Relaxed surfaces of Ir2InB2 (I4/mmm)

Miller indices refer to the conventional cell with roughly a = 3.0 Å, c = 14.8 Å. A slab's termination, or an adsorbate's site, needn't be the most stable one. Unless it was free, the lattice is the bulk crystal's, which may come from another functional.

A (001) slab (8 B, 4 In and 8 Ir atoms), relaxed in r2SCAN:
20
Lattice="4.1659 0 0 0 4.1659 0 0 0 28.8828" pbc="T T F"
In 0 0 7.496
Ir 2.083 0 9.298
Ir 0 2.083 9.298
B 1.051 1.051 10.808
B 3.115 1.051 10.808
B 1.051 3.115 10.808
B 3.115 3.115 10.808
Ir 0 0 12.372
Ir 2.083 2.083 12.383
In 2.083 0 14.441
In 0 2.083 14.441
Ir 0 0 16.5
Ir 2.083 2.083 16.511
B 1.032 1.032 18.075
B 3.134 1.032 18.075
B 1.032 3.134 18.075
B 3.134 3.134 18.075
Ir 2.083 0 19.585
Ir 0 2.083 19.585
In 2.083 2.083 21.386

A (001) slab (4 B, 2 In and 4 Ir atoms), relaxed in r2SCAN with the first 4 atoms held:
10
Lattice="2.9458 0 0 0 2.9458 0 0 0 26.7939" pbc="T T F"
In 0 0 12.352
Ir 1.473 1.473 14.441
B 1.473 0 15.988
B 0 1.473 15.988
Ir 0 0 7.226
B 1.473 0 8.693
B 0 1.473 8.693
Ir 1.473 1.473 10.248
Ir 0 0 17.538
In 1.473 1.473 19.682

A (103) slab (12 B, 6 In and 12 Ir atoms), relaxed in r2SCAN:
30
Lattice="2.9458 0 0 -1.4729 8.5087 0 0 0 28.1858" pbc="T T F"
B 1.473 3.272 7.413
In 1.473 7.213 7.434
Ir 1.473 1.202 7.628
Ir 0 4.631 8
B 0 2.513 8.333
B 1.473 1.562 9.675
In 1.473 5.57 10.227
Ir 0 8 10.198
Ir 0 2.93 10.471
B 0 0.857 10.897
B 1.473 0.033 12.222
Ir 0 6.445 12.706
In 1.473 3.935 12.795
Ir 0 1.392 12.982
B 1.473 7.806 13.44
B 0 7.011 14.746
Ir 0 4.917 15.204
In 1.473 2.374 15.39
Ir 1.473 8.372 15.48
B 1.473 6.276 15.964
B 0 5.452 17.289
Ir 0 3.379 17.715
In 1.473 0.739 17.958
Ir 1.473 6.818 17.988
B 1.473 4.747 18.511
B 0 3.796 19.853
Ir 0 1.678 20.185
Ir 1.473 5.107 20.557
B 1.473 3.037 20.773
In 0 7.605 20.751

A (101) slab (10 B, 5 In and 10 Ir atoms), relaxed in r2SCAN:
25
Lattice="2.9458 0 0 -1.4729 7.4191 0 0 0 27.9463" pbc="T T F"
Ir 1.473 1.267 7.416
B 0 2.687 7.632
In 1.473 6.31 7.59
B 1.473 2.738 8.894
Ir 0 4.271 8.992
Ir 1.473 1.067 10.225
B 0 2.618 10.378
In 1.473 6.118 10.801
B 1.473 2.391 11.829
Ir 0 3.909 12.104
Ir 1.473 0.576 12.985
B 0 2.092 13.246
In 1.473 5.665 13.973
B 1.473 1.818 14.7
Ir 0 3.334 14.961
Ir 1.473 0.001 15.843
B 0 1.519 16.118
In 1.473 5.211 17.146
B 1.473 1.292 17.568
Ir 0 2.843 17.721
Ir 0 7.058 18.954
B 0 1.172 19.052
B 1.473 1.223 20.314
In 1.473 5.019 20.356
Ir 0 2.643 20.53

A (105) slab (24 B, 12 In and 24 Ir atoms), relaxed in r2SCAN:
60
Lattice="5.8915 0 0 -1.4729 10.3493 0 0 0 26.7582" pbc="T T F"
In -0.001 0.846 7.21
Ir 1.478 3.096 7.698
Ir 4.412 3.098 7.698
B 1.478 5.086 8.093
B 4.412 5.091 8.09
B 2.945 4.042 8.808
B -0.001 4.058 8.776
In 1.473 8.595 8.857
In 4.42 8.549 9.032
Ir 0.001 6.18 9.097
Ir 2.943 6.185 9.094
Ir 1.482 0.505 9.61
Ir 4.41 0.507 9.611
B 1.487 2.642 9.726
B 4.405 2.643 9.726
B 0 1.579 10.715
B 2.945 1.582 10.706
Ir 0 3.703 10.889
Ir 2.946 3.708 10.914
In 1.473 6.276 11.435
In 4.418 6.259 11.445
B 1.466 0.452 11.747
B 4.425 0.453 11.748
Ir 0.001 8.664 11.767
Ir 2.944 8.663 11.767
B 1.471 9.769 12.84
B 4.42 9.769 12.841
Ir 0 1.548 12.861
Ir 2.946 1.542 12.857
In 1.472 4.067 13.374
In 4.419 4.055 13.384
Ir 0 6.574 13.897
Ir 2.945 6.579 13.901
B -0.001 8.702 13.917
B 2.948 8.702 13.919
B 1.466 7.669 15.011
B 4.425 7.669 15.011
Ir 1.475 9.807 14.991
Ir 4.417 9.807 14.991
In 4.419 1.845 15.323
In 1.473 1.863 15.313
Ir 2.946 4.413 15.844
Ir 0 4.419 15.869
B 0 6.543 16.043
B 2.946 6.539 16.052
B 1.487 5.478 17.032
B 4.405 5.48 17.032
Ir 1.482 7.615 17.147
Ir 4.41 7.616 17.148
Ir -0.001 1.942 17.661
Ir 2.948 1.937 17.664
In -0.001 9.922 17.726
B 2.947 4.079 17.95
In 2.946 9.876 17.901
B 0.001 4.064 17.983
B 1.48 3.031 18.668
B 4.413 3.036 18.666
Ir 1.479 5.024 19.06
Ir 4.414 5.026 19.06
In 0.001 7.276 19.548
